Relaxed structures: I4/mmm SrGa4(103) on I-42m Ag2ZnSnS4(103)

3 cells of SrGa4(103) on 2 of Ag2ZnSnS4(103), with [33-1] along [3-1-1]; the film is strained by +1.4% and −2.3% in the plane and +0.7% along its normal. The learned potential PET-MAD placed the film on the substrate, for up to three pairs of terminations. DFT then relaxed up to 6 Å on each side of the interface, with the rest of the substrate held and the rest of the film rigid, and the same atoms of each slab alone.

The interface (28 Ag, 60 Ga, 56 S, 14 Sn, 15 Sr and 14 Zn atoms), relaxed in r2SCAN+rVV10:
187
Lattice="2.7253 10.1865 0 -10.9014 0 0 0 0 50.4" pbc="T T F"
S -9.869 1.687 7.203
S -4.418 1.687 7.203
S -6.798 8.091 7.525
S -1.347 8.091 7.525
Ag -8.284 3.295 7.805
Ag -2.833 3.295 7.805
Zn -5.951 10.043 8.049
Zn -0.5 10.043 8.049
Ag -5.369 6.879 8.931
Ag 0.081 6.879 8.931
S -6.627 4.334 9.083
S -1.176 4.334 9.083
Sn -5.555 2.15 9.312
Sn -0.105 2.15 9.312
S -6.878 0.118 9.534
S -1.427 0.118 9.534
Ag -7.81 8.366 9.803
Ag -2.36 8.366 9.803
S -3.882 6.302 10.7
S 1.569 6.302 10.7
Zn -8.158 4.3 10.902
Zn -2.707 4.3 10.902
S -9.493 2.406 11.216
S -4.043 2.406 11.216
Ag -8.163 0.291 11.704
Ag -2.712 0.291 11.704
S -6.848 8.453 12.249
S -1.397 8.453 12.249
Sn -5.451 6.497 12.538
Sn 0 6.497 12.538
S -6.848 4.542 12.828
S -1.397 4.542 12.828
Ag -5.451 2.498 13.351
Ag 0 2.498 13.351
S -6.779 0.399 13.834
S -1.328 0.399 13.834
Zn -8.176 8.685 14.164
Zn -2.725 8.685 14.164
S -4.054 6.784 14.494
S 1.397 6.784 14.494
Ag -8.176 4.685 14.977
Ag -2.725 4.685 14.977
S -9.573 2.641 15.5
S -4.122 2.641 15.5
Sn -8.176 0.686 15.79
Sn -2.725 0.686 15.79
S -6.848 8.917 16.079
S -1.397 8.917 16.079
Ag -5.451 6.873 16.602
Ag 0 6.873 16.602
S -6.779 4.774 17.085
S -1.328 4.774 17.085
Zn -5.451 2.873 17.415
Zn 0 2.873 17.415
S -6.779 0.973 17.745
S -1.328 0.973 17.745
Ag -8.176 9.06 18.228
Ag -2.725 9.06 18.228
S -4.122 7.016 18.751
S 1.328 7.016 18.751
Sn -8.176 5.061 19.041
Sn -2.725 5.061 19.041
S -9.573 3.105 19.33
S -4.122 3.105 19.33
Ag -8.176 1.061 19.854
Ag -2.725 1.061 19.854
S -6.779 9.149 20.336
S -1.328 9.149 20.336
Zn -5.451 7.248 20.666
Zn 0 7.248 20.666
S -6.779 5.348 20.997
S -1.328 5.348 20.997
Ag -5.451 3.249 21.479
Ag 0 3.249 21.479
S -6.848 1.205 22.003
S -1.397 1.205 22.003
Sn -8.176 9.436 22.292
Sn -2.725 9.436 22.292
S -4.122 7.48 22.581
S 1.328 7.48 22.581
Ag -8.176 5.436 23.105
Ag -2.725 5.436 23.105
S -9.504 3.337 23.587
S -4.054 3.337 23.587
Zn -2.733 1.423 23.912
Zn -8.13 1.447 23.967
S -6.843 9.806 24.275
S -1.436 9.823 24.334
Ag -0.054 7.778 24.713
Ag -5.328 7.92 24.76
S -6.606 5.712 24.983
S -1.372 5.627 25.191
Sn -5.504 3.614 25.492
Sn -0.005 3.676 25.527
S -6.832 1.667 25.94
S -1.429 1.727 25.894
Ag -8.124 9.889 26.456
S -3.742 7.958 26.63
Zn -7.925 6.18 26.734
S 1.316 7.828 26.835
Zn -2.953 5.776 26.893
Ag -2.212 9.987 26.981
S -9.32 4.167 27.378
S -4.445 4.144 27.582
Ag -3.185 2.027 27.673
S -9.209 0.183 28.318
Ag -7.519 2.403 28.369
Sn 0.655 6.145 28.706
Sn -5.089 8.301 28.664
S -1.719 5.772 28.845
S -6.989 6.708 28.789
S -0.744 10.171 29.109
Sr 2.029 9.134 29.672
Ga -9.269 0.988 30.73
Ga -7.05 2.387 30.848
Ga -1.422 4.461 30.777
Ga -1.764 9.081 30.939
Ga -4.004 7.87 30.986
Sr -3.889 2.255 31.114
Ga 0.934 5.543 31.317
Sr -6.629 5.645 31.423
Ga -0.527 2.132 31.485
Ga -3.364 5.614 31.861
Ga -6.037 9.023 31.937
Ga -6.519 0.232 32.113
Ga -9.112 3.382 32.099
Ga -1.05 7.011 32.129
Ga -6.724 3.032 33.448
Ga -1.267 9.938 33.437
Ga -1.769 1.11 33.534
Ga 1.457 6.586 33.564
Ga -4.548 4.5 33.766
Ga -7.29 7.963 33.766
Sr -1.195 4.395 34.162
Sr -9.428 1.004 34.254
Sr -3.986 7.784 34.274
Ga -6.056 0.872 34.623
Ga -8.795 4.308 34.604
Ga -0.653 7.736 34.611
Ga -3.81 2.281 34.844
Ga -6.621 5.715 34.906
Ga 1.54 9.168 34.88
Ga -1.255 1.721 36.268
Ga -3.981 5.116 36.268
Ga -6.706 8.512 36.268
Ga 0.848 3.245 36.558
Ga -1.877 6.641 36.558
Ga -4.602 10.036 36.558
Sr -6.686 3.07 36.977
Sr 1.49 6.465 36.977
Sr -1.235 9.861 36.977
Ga -3.324 2.886 37.396
Ga -6.049 6.282 37.396
Ga 2.127 9.677 37.396
Ga -9.393 1.017 37.687
Ga -1.217 4.412 37.687
Ga -3.942 7.808 37.687
Ga -6.661 0.401 39.056
Ga -9.387 3.797 39.056
Ga -1.211 7.192 39.056
Ga -4.567 1.892 39.301
Ga -7.293 5.288 39.301
Ga 0.883 8.683 39.301
Sr -1.205 1.734 39.694
Sr -3.931 5.13 39.694
Sr -6.656 8.525 39.694
Ga -8.709 1.576 40.215
Ga -0.533 4.971 40.215
Ga -3.259 8.367 40.215
Ga -6.541 3.127 40.55
Ga 1.635 6.522 40.55
Ga -1.091 9.918 40.55
Ga -3.945 2.419 41.816
Ga -6.67 5.815 41.816
Ga 1.506 9.21 41.816
Ga -10.009 0.563 42.195
Ga -1.833 3.959 42.195
Ga -4.559 7.354 42.195
Sr -6.623 0.392 42.606
Sr -9.348 3.787 42.606
Sr -1.172 7.183 42.606
Ga -1.254 1.654 43.077
Ga -3.979 5.05 43.077
Ga -6.705 8.445 43.077
Ga -3.318 0.175 43.244
Ga -6.043 3.571 43.244
Ga -8.769 6.966 43.244

The strained slab of I4/mmm SrGa4(103) alone (60 Ga and 15 Sr atoms), relaxed in r2SCAN+rVV10:
75
Lattice="2.7253 10.1865 0 -10.9014 0 0 0 0 25.6" pbc="T T F"
Ga -7.187 2.626 6.51
Ga 0.989 6.021 6.51
Ga -1.736 9.417 6.51
Ga -9.257 1.163 6.708
Ga -1.081 4.559 6.708
Ga -3.806 7.955 6.708
Sr -3.91 2.394 7.162
Sr -6.635 5.79 7.162
Sr 1.541 9.185 7.162
Ga -0.528 2.226 7.564
Ga -3.254 5.622 7.564
Ga -5.979 9.017 7.564
Ga -6.582 0.37 7.939
Ga -9.307 3.766 7.939
Ga -1.131 7.161 7.939
Ga -6.745 3.039 9.203
Ga 1.431 6.434 9.203
Ga -1.294 9.83 9.203
Ga -1.851 1.202 9.519
Ga -4.576 4.597 9.519
Ga -7.302 7.993 9.519
Sr -9.346 1.045 10.069
Sr -1.17 4.44 10.069
Sr -3.895 7.836 10.069
Ga -5.981 0.896 10.452
Ga -8.707 4.292 10.452
Ga -0.53 7.687 10.452
Ga -3.886 2.392 10.72
Ga -6.611 5.787 10.72
Ga 1.565 9.183 10.72
Ga -1.163 1.757 12.085
Ga -3.888 5.153 12.085
Ga -6.614 8.548 12.085
Ga -9.961 3.282 12.375
Ga -1.785 6.677 12.375
Ga -4.51 10.073 12.375
Sr -6.594 3.106 12.794
Sr 1.582 6.502 12.794
Sr -1.143 9.897 12.794
Ga -3.232 2.923 13.213
Ga -5.957 6.318 13.213
Ga 2.219 9.714 13.213
Ga -9.3 1.054 13.504
Ga -1.124 4.449 13.504
Ga -3.85 7.845 13.504
Ga -6.569 0.438 14.873
Ga -9.294 3.833 14.873
Ga -1.118 7.229 14.873
Ga -4.475 1.929 15.118
Ga -7.2 5.324 15.118
Ga 0.976 8.72 15.118
Sr -1.113 1.771 15.511
Sr -3.838 5.166 15.511
Sr -6.564 8.562 15.511
Ga -8.617 1.612 16.032
Ga -0.441 5.008 16.032
Ga -3.166 8.403 16.032
Ga -6.449 3.164 16.367
Ga 1.727 6.559 16.367
Ga -0.998 9.955 16.367
Ga -3.852 2.456 17.633
Ga -6.578 5.851 17.633
Ga 1.599 9.247 17.633
Ga -9.917 0.6 18.012
Ga -1.741 3.995 18.012
Ga -4.467 7.391 18.012
Sr -6.53 0.428 18.423
Sr -9.256 3.824 18.423
Sr -1.08 7.219 18.423
Ga -1.162 1.691 18.894
Ga -3.887 5.086 18.894
Ga -6.612 8.482 18.894
Ga -3.226 0.212 19.061
Ga -5.951 3.608 19.061
Ga -8.676 7.003 19.061

The interface (28 Ag, 60 Ga, 56 S, 14 Sn, 15 Sr and 14 Zn atoms), relaxed in r2SCAN+rVV10:
187
Lattice="2.7253 10.1865 0 -10.9014 0 0 0 0 50.4" pbc="T T F"
S -6.917 4.014 7.315
S -1.466 4.014 7.315
S -6.652 0.047 7.556
S -1.202 0.047 7.556
Sn -5.859 2.152 8.194
Sn -0.408 2.152 8.194
S -4.222 6.18 8.773
S 1.229 6.18 8.773
Ag -8.505 8.393 8.879
Ag -3.054 8.393 8.879
Zn -8.245 4.419 9.164
Zn -2.794 4.419 9.164
S -9.389 2.341 9.608
S -3.939 2.341 9.608
Ag -7.903 0.235 9.77
Ag -2.452 0.235 9.77
S -6.744 8.511 10.603
S -1.293 8.511 10.603
Sn -5.44 6.468 10.806
Sn 0.01 6.468 10.806
S -6.89 4.549 11.113
S -1.439 4.549 11.113
Ag -5.479 2.519 11.633
Ag -0.029 2.519 11.633
S -6.777 0.396 12.11
S -1.326 0.396 12.11
Zn -8.17 8.683 12.454
Zn -2.719 8.683 12.454
S -4.054 6.784 12.783
S 1.397 6.784 12.783
Ag -8.176 4.685 13.265
Ag -2.725 4.685 13.265
S -9.573 2.641 13.788
S -4.122 2.641 13.788
Sn -8.176 0.686 14.078
Sn -2.725 0.686 14.078
S -6.848 8.917 14.367
S -1.397 8.917 14.367
Ag -5.451 6.873 14.891
Ag 0 6.873 14.891
S -6.779 4.774 15.373
S -1.328 4.774 15.373
Zn -5.451 2.873 15.704
Zn 0 2.873 15.704
S -6.779 0.973 16.034
S -1.328 0.973 16.034
Ag -8.176 9.06 16.516
Ag -2.725 9.06 16.516
S -4.122 7.016 17.04
S 1.328 7.016 17.04
Sn -8.176 5.061 17.329
Sn -2.725 5.061 17.329
S -9.573 3.105 17.619
S -4.122 3.105 17.619
Ag -8.176 1.061 18.142
Ag -2.725 1.061 18.142
S -6.779 9.149 18.624
S -1.328 9.149 18.624
Zn -5.451 7.248 18.955
Zn 0 7.248 18.955
S -6.779 5.348 19.285
S -1.328 5.348 19.285
Ag -5.451 3.249 19.768
Ag 0 3.249 19.768
S -6.848 1.205 20.291
S -1.397 1.205 20.291
Sn -8.176 9.436 20.58
Sn -2.725 9.436 20.58
S -4.122 7.48 20.87
S 1.328 7.48 20.87
Ag -8.176 5.436 21.393
Ag -2.725 5.436 21.393
S -9.504 3.337 21.876
S -4.054 3.337 21.876
Zn -8.176 1.437 22.206
Zn -2.725 1.437 22.206
S -6.779 9.723 22.536
S -1.328 9.723 22.536
Ag -5.451 7.624 23.019
Ag 0 7.624 23.019
S -6.848 5.58 23.542
S -1.397 5.58 23.542
Sn -5.451 3.624 23.831
Sn 0 3.624 23.831
S -6.861 1.68 24.112
S -1.506 1.783 24.231
Ag 2.604 9.927 24.556
Ag -2.715 9.85 24.676
S -3.966 7.691 25.038
S 1.418 7.757 25.051
Zn -2.797 5.688 25.407
Zn -8.183 5.854 25.436
S -9.452 3.924 25.754
S -4.075 3.827 25.885
Ag -7.982 1.908 26.365
S -3.931 0.109 26.64
S -6.792 10.059 26.615
Ag -2.147 2 26.817
Sn -5.495 8.041 26.886
Sn -0.142 8.117 26.879
S -1.4 6.045 27.298
S -6.853 6.058 27.33
Ag 0.01 4.024 27.8
Ag -5.204 4.177 28.246
Zn -5.346 0.408 28.536
S -6.896 2.157 28.573
S -3.965 8.636 28.634
S 1.386 8.281 28.722
Zn -7.793 9.829 28.688
S -0.615 1.939 28.939
Ag -3.233 6.169 28.943
Ag -8.563 5.187 29.067
Ga -4.047 0.025 30.606
Ga -6.463 3.485 30.629
Ga -1.961 1.368 30.776
Sr -9.08 1.595 30.819
Ga -4.425 5 30.764
Ga 1.51 7.143 30.806
Ga -7.138 8.616 30.808
Sr -1.073 4.825 31.024
Sr -3.87 8.245 31.452
Ga -8.586 4.737 31.589
Ga -5.817 1.317 31.848
Ga -0.587 8.149 31.774
Ga -6.518 6.312 31.86
Ga -3.727 2.83 31.992
Ga 1.682 9.598 32.113
Ga -1.16 2.186 33.255
Ga -3.879 5.542 33.327
Ga -6.65 9.076 33.34
Ga 0.959 3.676 33.481
Ga -7.211 0.349 33.667
Ga -1.758 7.042 33.666
Sr -6.567 3.593 34.04
Sr 1.61 6.94 34.089
Sr -3.841 0.126 34.152
Ga -0.499 0.044 34.544
Ga -3.176 3.363 34.506
Ga -5.944 6.831 34.453
Ga -9.255 1.528 34.777
Ga -1.038 4.851 34.776
Ga -3.81 8.293 34.817
Ga -6.569 0.859 36.151
Ga -9.294 4.255 36.151
Ga -1.118 7.65 36.151
Ga -4.465 2.384 36.442
Ga -7.19 5.78 36.442
Ga 0.986 9.175 36.442
Sr -1.098 2.208 36.861
Sr -3.823 5.604 36.861
Sr -6.549 8.999 36.861
Ga -8.637 2.025 37.279
Ga -0.461 5.42 37.279
Ga -3.187 8.816 37.279
Ga -3.805 0.156 37.571
Ga -6.53 3.551 37.571
Ga 1.646 6.947 37.571
Ga -3.799 2.935 38.94
Ga -6.524 6.331 38.94
Ga 1.652 9.726 38.94
Ga -9.881 1.031 39.184
Ga -1.704 4.426 39.184
Ga -4.43 7.822 39.184
Sr -6.518 0.873 39.578
Sr -9.244 4.269 39.578
Sr -1.068 7.664 39.578
Ga -3.121 0.715 40.099
Ga -5.846 4.11 40.099
Ga -8.572 7.506 40.099
Ga -0.953 2.266 40.433
Ga -3.678 5.661 40.433
Ga -6.404 9.057 40.433
Ga -9.258 1.558 41.699
Ga -1.082 4.954 41.699
Ga -3.807 8.349 41.699
Ga -7.147 3.097 42.078
Ga 1.029 6.493 42.078
Ga -1.696 9.888 42.078
Sr -3.76 2.926 42.49
Sr -6.485 6.321 42.49
Sr 1.691 9.717 42.49
Ga -6.567 0.793 42.961
Ga -9.292 4.188 42.961
Ga -1.116 7.584 42.961
Ga -0.455 2.71 43.127
Ga -3.181 6.105 43.127
Ga -5.906 9.501 43.127
